Relaxed structures from a DFT study of iPrOH adsorbed on Ru(0001), with a full layer of H in fcc hollows

They can include metastable forms and reference structures, such as a clean host or a free molecule. Learned potentials proposed many of the starting structures, and made any amorphous part.

A slab (C3H24ORu64), relaxed in r2SCAN+rVV10 with the first 32 atoms held:
92
Lattice="10.788 0 0 -5.394 9.3427 0 0 0 28" pbc="T T F"
Ru 0 1.557 5
Ru 2.697 1.557 5
Ru 5.394 1.557 5
Ru 8.091 1.557 5
Ru -1.349 3.893 5
Ru 1.349 3.893 5
Ru 4.045 3.893 5
Ru 6.743 3.893 5
Ru -2.697 6.229 5
Ru 0 6.229 5
Ru 2.697 6.229 5
Ru 5.394 6.229 5
Ru -4.045 8.564 5
Ru -1.349 8.564 5
Ru 1.349 8.564 5
Ru 4.045 8.564 5
Ru 1.349 0.779 7.126
Ru 4.045 0.779 7.126
Ru 6.743 0.779 7.126
Ru 9.44 0.779 7.126
Ru 0 3.114 7.126
Ru 2.697 3.114 7.126
Ru 5.394 3.114 7.126
Ru 8.091 3.114 7.126
Ru -1.349 5.45 7.126
Ru 1.349 5.45 7.126
Ru 4.045 5.45 7.126
Ru 6.743 5.45 7.126
Ru -2.697 7.786 7.126
Ru 0 7.786 7.126
Ru 2.697 7.786 7.126
Ru 5.394 7.786 7.126
Ru 0.006 1.553 9.236
Ru 2.701 1.553 9.239
Ru 5.398 1.555 9.23
Ru 8.096 1.556 9.229
Ru -1.345 3.89 9.227
Ru 1.354 3.891 9.233
Ru 4.052 3.889 9.228
Ru 6.747 3.89 9.236
Ru -2.693 6.226 9.231
Ru 0.005 6.225 9.231
Ru 2.702 6.226 9.232
Ru 5.4 6.226 9.229
Ru -4.04 8.563 9.237
Ru -1.344 8.562 9.233
Ru 1.354 8.562 9.232
Ru 4.05 8.561 9.234
Ru 1.358 0.77 11.345
Ru 4.053 0.772 11.339
Ru 6.75 0.775 11.335
Ru 9.447 0.774 11.34
Ru 0.003 3.114 11.337
Ru 2.709 3.113 11.336
Ru 5.4 3.11 11.337
Ru 8.099 3.11 11.335
Ru -1.342 5.446 11.334
Ru 1.356 5.448 11.337
Ru 4.054 5.446 11.335
Ru 6.75 5.448 11.337
Ru -2.69 7.783 11.338
Ru 0.008 7.781 11.336
Ru 2.703 7.781 11.336
Ru 5.402 7.779 11.337
H 1.347 2.381 12.335
H -1.326 2.325 12.381
H 4.054 2.322 12.372
H 6.752 2.332 12.372
H -2.689 4.666 12.372
H 0.01 4.662 12.375
H 2.71 4.675 12.372
H 5.403 4.664 12.373
H -4.035 7.012 12.377
H -1.337 6.999 12.372
H 1.357 7.001 12.374
H 4.055 6.997 12.371
H -2.652 9.318 12.368
H 0.014 9.336 12.373
H 2.707 9.34 12.373
H 5.357 9.307 12.364
H 2.442 2.668 14.222
H 0.411 1.434 14.282
O 1.247 0.995 14.48
H 3.8 0.641 14.654
C 2.148 1.969 15.024
C 3.374 1.212 15.482
H 4.133 1.904 15.849
H 0.596 3.284 15.757
C 1.478 2.757 16.134
H 3.112 0.516 16.282
H 2.161 3.505 16.541
H 1.167 2.09 16.94

A slab (C3H24ORu64), relaxed in r2SCAN+rVV10 with the first 32 atoms held:
92
Lattice="10.788 0 0 -5.394 9.3427 0 0 0 28" pbc="T T F"
Ru 0 1.557 5
Ru 2.697 1.557 5
Ru 5.394 1.557 5
Ru 8.091 1.557 5
Ru -1.349 3.893 5
Ru 1.349 3.893 5
Ru 4.045 3.893 5
Ru 6.743 3.893 5
Ru -2.697 6.229 5
Ru 0 6.229 5
Ru 2.697 6.229 5
Ru 5.394 6.229 5
Ru -4.045 8.564 5
Ru -1.349 8.564 5
Ru 1.349 8.564 5
Ru 4.045 8.564 5
Ru 1.349 0.779 7.126
Ru 4.045 0.779 7.126
Ru 6.743 0.779 7.126
Ru 9.44 0.779 7.126
Ru 0 3.114 7.126
Ru 2.697 3.114 7.126
Ru 5.394 3.114 7.126
Ru 8.091 3.114 7.126
Ru -1.349 5.45 7.126
Ru 1.349 5.45 7.126
Ru 4.045 5.45 7.126
Ru 6.743 5.45 7.126
Ru -2.697 7.786 7.126
Ru 0 7.786 7.126
Ru 2.697 7.786 7.126
Ru 5.394 7.786 7.126
Ru 0.005 1.554 9.232
Ru 2.704 1.554 9.228
Ru 5.398 1.555 9.23
Ru 8.096 1.554 9.232
Ru -1.343 3.891 9.231
Ru 1.353 3.889 9.233
Ru 4.051 3.892 9.239
Ru 6.747 3.89 9.233
Ru -2.693 6.227 9.231
Ru 0.005 6.227 9.227
Ru 2.704 6.226 9.236
Ru 5.398 6.224 9.238
Ru -4.04 8.561 9.229
Ru -1.343 8.562 9.236
Ru 1.353 8.561 9.229
Ru 4.051 8.562 9.233
Ru 1.357 0.774 11.336
Ru 4.053 0.776 11.337
Ru 6.749 0.774 11.335
Ru 9.447 0.776 11.336
Ru 0.006 3.109 11.337
Ru 2.704 3.105 11.336
Ru 5.404 3.111 11.338
Ru 8.099 3.11 11.336
Ru -1.341 5.447 11.334
Ru 1.351 5.448 11.337
Ru 4.057 5.446 11.345
Ru 6.749 5.445 11.338
Ru -2.691 7.78 11.337
Ru 0.008 7.781 11.335
Ru 2.705 7.782 11.34
Ru 5.404 7.782 11.337
H 2.655 4.647 12.336
H -1.338 2.332 12.374
H 1.353 2.323 12.372
H 4.061 2.335 12.372
H 6.756 2.327 12.372
H 5.441 4.645 12.365
H -2.684 4.666 12.372
H 0.013 4.668 12.375
H -1.339 7.003 12.372
H 1.37 6.994 12.381
H 6.744 6.996 12.377
H 4.058 7.06 12.363
H -5.38 9.34 12.371
H -2.686 9.338 12.373
H 0.008 9.337 12.372
H 2.704 9.336 12.373
H 2.995 3.56 14.234
H 3.03 5.935 14.278
O 3.838 5.439 14.456
H 5.44 3.417 14.603
C 3.469 4.172 15.02
C 4.756 3.504 15.449
H 4.554 2.503 15.833
H 1.57 4.851 15.799
H 5.245 4.091 16.229
C 2.48 4.359 16.154
H 2.192 3.394 16.575
H 2.92 4.97 16.945

A slab (C3H24ORu64), relaxed in r2SCAN+rVV10 with the first 32 atoms held:
92
Lattice="10.788 0 0 -5.394 9.3427 0 0 0 28" pbc="T T F"
Ru 0 1.557 5
Ru 2.697 1.557 5
Ru 5.394 1.557 5
Ru 8.091 1.557 5
Ru -1.349 3.893 5
Ru 1.349 3.893 5
Ru 4.045 3.893 5
Ru 6.743 3.893 5
Ru -2.697 6.229 5
Ru 0 6.229 5
Ru 2.697 6.229 5
Ru 5.394 6.229 5
Ru -4.045 8.564 5
Ru -1.349 8.564 5
Ru 1.349 8.564 5
Ru 4.045 8.564 5
Ru 1.349 0.779 7.126
Ru 4.045 0.779 7.126
Ru 6.743 0.779 7.126
Ru 9.44 0.779 7.126
Ru 0 3.114 7.126
Ru 2.697 3.114 7.126
Ru 5.394 3.114 7.126
Ru 8.091 3.114 7.126
Ru -1.349 5.45 7.126
Ru 1.349 5.45 7.126
Ru 4.045 5.45 7.126
Ru 6.743 5.45 7.126
Ru -2.697 7.786 7.126
Ru 0 7.786 7.126
Ru 2.697 7.786 7.126
Ru 5.394 7.786 7.126
Ru 0.005 1.555 9.236
Ru 2.702 1.554 9.23
Ru 5.399 1.555 9.233
Ru 8.096 1.554 9.231
Ru -1.343 3.889 9.227
Ru 1.352 3.89 9.229
Ru 4.05 3.89 9.232
Ru 6.748 3.89 9.231
Ru -2.693 6.226 9.233
Ru 0.006 6.227 9.237
Ru 2.702 6.226 9.233
Ru 5.399 6.226 9.232
Ru -4.041 8.563 9.229
Ru -1.342 8.561 9.238
Ru 1.352 8.561 9.237
Ru 4.05 8.563 9.229
Ru 1.357 0.773 11.337
Ru 4.055 0.776 11.339
Ru 6.75 0.774 11.339
Ru 9.446 0.774 11.337
Ru 0.007 3.11 11.336
Ru 2.704 3.11 11.335
Ru 5.402 3.111 11.336
Ru 8.099 3.11 11.335
Ru -1.342 5.44 11.337
Ru 1.357 5.447 11.34
Ru 4.054 5.445 11.336
Ru 6.748 5.445 11.337
Ru -2.693 7.784 11.336
Ru 0.01 7.785 11.344
Ru 2.705 7.783 11.337
Ru 5.401 7.783 11.335
H -1.376 6.967 12.336
H 2.713 0 12.372
H 5.404 0.037 12.367
H -1.338 2.328 12.372
H 1.357 2.328 12.372
H 4.054 2.334 12.371
H 6.755 2.332 12.373
H -2.684 4.669 12.376
H 0.009 4.68 12.38
H 2.705 4.665 12.373
H 5.405 4.666 12.375
H 1.403 6.977 12.366
H 4.06 7.003 12.371
H 6.743 6.998 12.37
H -5.382 9.337 12.374
H 2.698 9.334 12.377
H -2.184 7.802 14.215
H -0.106 6.661 14.304
O -0.14 7.607 14.489
H 4.285 0.655 14.612
C -1.438 7.911 15.02
C 3.999 0.017 15.451
H 3.019 0.337 15.808
H -1.808 5.924 15.788
C -1.795 6.958 16.145
H 4.73 0.152 16.251
H -2.788 7.185 16.538
H -1.069 7.038 16.956

A slab (C3H24ORu64), relaxed in r2SCAN+rVV10 with the first 32 atoms held:
92
Lattice="10.788 0 0 -5.394 9.3427 0 0 0 28" pbc="T T F"
Ru 0 1.557 5
Ru 2.697 1.557 5
Ru 5.394 1.557 5
Ru 8.091 1.557 5
Ru -1.349 3.893 5
Ru 1.349 3.893 5
Ru 4.045 3.893 5
Ru 6.743 3.893 5
Ru -2.697 6.229 5
Ru 0 6.229 5
Ru 2.697 6.229 5
Ru 5.394 6.229 5
Ru -4.045 8.564 5
Ru -1.349 8.564 5
Ru 1.349 8.564 5
Ru 4.045 8.564 5
Ru 1.349 0.779 7.126
Ru 4.045 0.779 7.126
Ru 6.743 0.779 7.126
Ru 9.44 0.779 7.126
Ru 0 3.114 7.126
Ru 2.697 3.114 7.126
Ru 5.394 3.114 7.126
Ru 8.091 3.114 7.126
Ru -1.349 5.45 7.126
Ru 1.349 5.45 7.126
Ru 4.045 5.45 7.126
Ru 6.743 5.45 7.126
Ru -2.697 7.786 7.126
Ru 0 7.786 7.126
Ru 2.697 7.786 7.126
Ru 5.394 7.786 7.126
Ru 0.006 1.554 9.236
Ru 2.7 1.553 9.238
Ru 5.399 1.555 9.23
Ru 8.096 1.555 9.229
Ru -1.345 3.889 9.229
Ru 1.354 3.891 9.234
Ru 4.051 3.889 9.229
Ru 6.748 3.89 9.236
Ru -2.693 6.226 9.23
Ru 0.005 6.225 9.232
Ru 2.702 6.226 9.232
Ru 5.4 6.225 9.228
Ru -4.04 8.563 9.237
Ru -1.343 8.562 9.233
Ru 1.354 8.562 9.232
Ru 4.05 8.562 9.232
Ru 1.358 0.774 11.343
Ru 4.052 0.774 11.338
Ru 6.75 0.775 11.335
Ru 9.447 0.774 11.339
Ru 0.008 3.11 11.34
Ru 2.707 3.111 11.337
Ru 5.399 3.109 11.337
Ru 8.099 3.11 11.336
Ru -1.342 5.446 11.335
Ru 1.356 5.447 11.337
Ru 4.054 5.445 11.335
Ru 6.749 5.447 11.337
Ru -2.689 7.782 11.337
Ru 0.008 7.782 11.337
Ru 2.703 7.781 11.337
Ru 5.401 7.779 11.335
H -1.327 2.323 12.381
H 4.047 2.324 12.378
H 6.752 2.331 12.372
H 1.359 2.383 12.36
H -2.689 4.666 12.373
H 0.008 4.664 12.373
H 2.71 4.669 12.372
H 5.405 4.666 12.373
H -4.035 7.008 12.372
H -1.336 6.999 12.372
H 1.359 7.003 12.374
H 4.052 6.997 12.37
H -2.651 9.321 12.364
H 0.012 9.337 12.373
H 2.709 9.338 12.374
H 5.361 9.315 12.355
O 1.231 0.988 14.51
H 0.37 1.42 14.456
H 5.42 7.887 14.514
H -2.856 8.025 14.573
C 5.367 8.462 15.443
H 4.44 9.043 15.431
C -2.906 8.597 15.503
H -2.056 9.28 15.532
C 1.186 0.022 15.573
H 5.313 7.762 16.279
H -2.826 7.901 16.34
H 1.136 0.562 16.53

A slab (C3H24ORu64), relaxed in rev-vdW-DF2 with the first 32 atoms held:
92
Lattice="10.8452 0 0 -5.4226 9.3922 0 0 0 28.1484" pbc="T T F"
Ru 0 1.565 5.027
Ru 2.711 1.565 5.027
Ru 5.423 1.565 5.027
Ru 8.134 1.565 5.027
Ru -1.356 3.914 5.027
Ru 1.356 3.914 5.027
Ru 4.066 3.914 5.027
Ru 6.779 3.914 5.027
Ru -2.711 6.262 5.027
Ru 0 6.262 5.027
Ru 2.711 6.262 5.027
Ru 5.423 6.262 5.027
Ru -4.066 8.609 5.027
Ru -1.356 8.609 5.027
Ru 1.356 8.609 5.027
Ru 4.066 8.609 5.027
Ru 1.356 0.783 7.164
Ru 4.066 0.783 7.164
Ru 6.779 0.783 7.164
Ru 9.49 0.783 7.164
Ru 0 3.131 7.164
Ru 2.711 3.131 7.164
Ru 5.423 3.131 7.164
Ru 8.134 3.131 7.164
Ru -1.356 5.479 7.164
Ru 1.356 5.479 7.164
Ru 4.066 5.479 7.164
Ru 6.779 5.479 7.164
Ru -2.711 7.827 7.164
Ru 0 7.827 7.164
Ru 2.711 7.827 7.164
Ru 5.423 7.827 7.164
Ru 0.006 1.563 9.281
Ru 2.717 1.562 9.278
Ru 5.427 1.562 9.279
Ru 8.139 1.562 9.28
Ru -1.35 3.911 9.28
Ru 1.361 3.91 9.281
Ru 4.072 3.912 9.285
Ru 6.784 3.911 9.28
Ru -2.707 6.259 9.28
Ru 0.005 6.26 9.276
Ru 2.718 6.259 9.283
Ru 5.427 6.258 9.284
Ru -4.061 8.606 9.278
Ru -1.35 8.607 9.283
Ru 1.36 8.607 9.278
Ru 4.072 8.607 9.282
Ru 1.363 0.779 11.395
Ru 4.074 0.779 11.396
Ru 6.785 0.779 11.394
Ru 9.496 0.78 11.396
Ru 0.006 3.126 11.396
Ru 2.718 3.123 11.395
Ru 5.432 3.128 11.396
Ru 8.141 3.127 11.395
Ru -1.349 5.476 11.394
Ru 1.359 5.477 11.396
Ru 4.078 5.476 11.401
Ru 6.784 5.475 11.396
Ru -2.705 7.822 11.396
Ru 0.007 7.823 11.394
Ru 2.72 7.823 11.398
Ru 5.431 7.823 11.396
H -1.346 2.344 12.442
H 1.36 2.338 12.44
H 4.084 2.346 12.437
H 6.789 2.342 12.441
H -2.7 4.691 12.44
H 0.013 4.692 12.443
H 2.683 4.68 12.409
H 5.456 4.675 12.437
H -1.347 7.04 12.44
H 1.373 7.033 12.446
H 6.781 7.035 12.443
H 4.08 7.08 12.434
H -5.41 9.389 12.439
H -2.701 9.389 12.441
H 0.008 9.387 12.44
H 2.719 9.386 12.441
H 3.087 3.521 14.288
H 2.992 5.904 14.421
O 3.819 5.438 14.643
H 5.522 3.487 14.801
C 3.482 4.126 15.133
C 4.779 3.501 15.612
H 1.492 4.671 15.818
H 4.607 2.466 15.941
C 2.411 4.205 16.211
H 5.194 4.077 16.453
H 2.146 3.198 16.568
H 2.766 4.8 17.066

A slab (C3H24ORu64), relaxed in vdW-DF2 with the first 32 atoms held:
92
Lattice="11.1785 0 0 -5.5893 9.6809 0 0 0 29.0136" pbc="T T F"
Ru 0 1.613 5.181
Ru 2.795 1.613 5.181
Ru 5.589 1.613 5.181
Ru 8.384 1.613 5.181
Ru -1.398 4.034 5.181
Ru 1.398 4.034 5.181
Ru 4.191 4.034 5.181
Ru 6.987 4.034 5.181
Ru -2.795 6.455 5.181
Ru 0 6.455 5.181
Ru 2.795 6.455 5.181
Ru 5.589 6.455 5.181
Ru -4.191 8.874 5.181
Ru -1.398 8.874 5.181
Ru 1.398 8.874 5.181
Ru 4.191 8.874 5.181
Ru 1.398 0.807 7.384
Ru 4.191 0.807 7.384
Ru 6.987 0.807 7.384
Ru 9.782 0.807 7.384
Ru 0 3.227 7.384
Ru 2.795 3.227 7.384
Ru 5.589 3.227 7.384
Ru 8.384 3.227 7.384
Ru -1.398 5.647 7.384
Ru 1.398 5.647 7.384
Ru 4.191 5.647 7.384
Ru 6.987 5.647 7.384
Ru -2.795 8.068 7.384
Ru 0 8.068 7.384
Ru 2.795 8.068 7.384
Ru 5.589 8.068 7.384
Ru 0.006 1.61 9.566
Ru 2.801 1.61 9.563
Ru 5.594 1.61 9.564
Ru 8.389 1.61 9.566
Ru -1.391 4.031 9.566
Ru 1.403 4.03 9.566
Ru 4.198 4.032 9.569
Ru 6.993 4.031 9.566
Ru -2.789 6.452 9.565
Ru 0.005 6.452 9.562
Ru 2.801 6.451 9.568
Ru 5.594 6.45 9.569
Ru -4.186 8.871 9.564
Ru -1.392 8.871 9.568
Ru 1.402 8.871 9.564
Ru 4.198 8.871 9.567
Ru 1.404 0.803 11.746
Ru 4.198 0.805 11.747
Ru 6.992 0.803 11.746
Ru 9.788 0.804 11.746
Ru 0.006 3.223 11.747
Ru 2.801 3.22 11.744
Ru 5.598 3.224 11.745
Ru 8.391 3.223 11.746
Ru -1.391 5.644 11.745
Ru 1.401 5.645 11.747
Ru 4.202 5.645 11.748
Ru 6.993 5.644 11.747
Ru -2.79 8.063 11.747
Ru 0.007 8.063 11.746
Ru 2.802 8.064 11.749
Ru 5.597 8.064 11.747
H 2.77 4.825 12.746
H -1.391 2.418 12.77
H 1.402 2.414 12.77
H 4.201 2.421 12.767
H 6.995 2.416 12.769
H -2.787 4.837 12.768
H 0.009 4.838 12.771
H 5.617 4.823 12.76
H -1.392 7.258 12.768
H 1.411 7.251 12.776
H 4.198 7.289 12.763
H 6.988 7.254 12.772
H -5.581 9.679 12.768
H -2.787 9.678 12.769
H 0.005 9.677 12.769
H 2.799 9.676 12.769
H 3.277 3.657 14.881
H 3.161 6.035 15.011
H 5.755 3.65 15.168
O 4.01 5.594 15.178
C 3.736 4.245 15.689
C 5.096 3.64 16.038
H 4.977 2.606 16.369
H 1.817 4.75 16.585
H 5.572 4.213 16.838
C 2.769 4.297 16.878
H 2.559 3.288 17.242
H 3.196 4.884 17.694
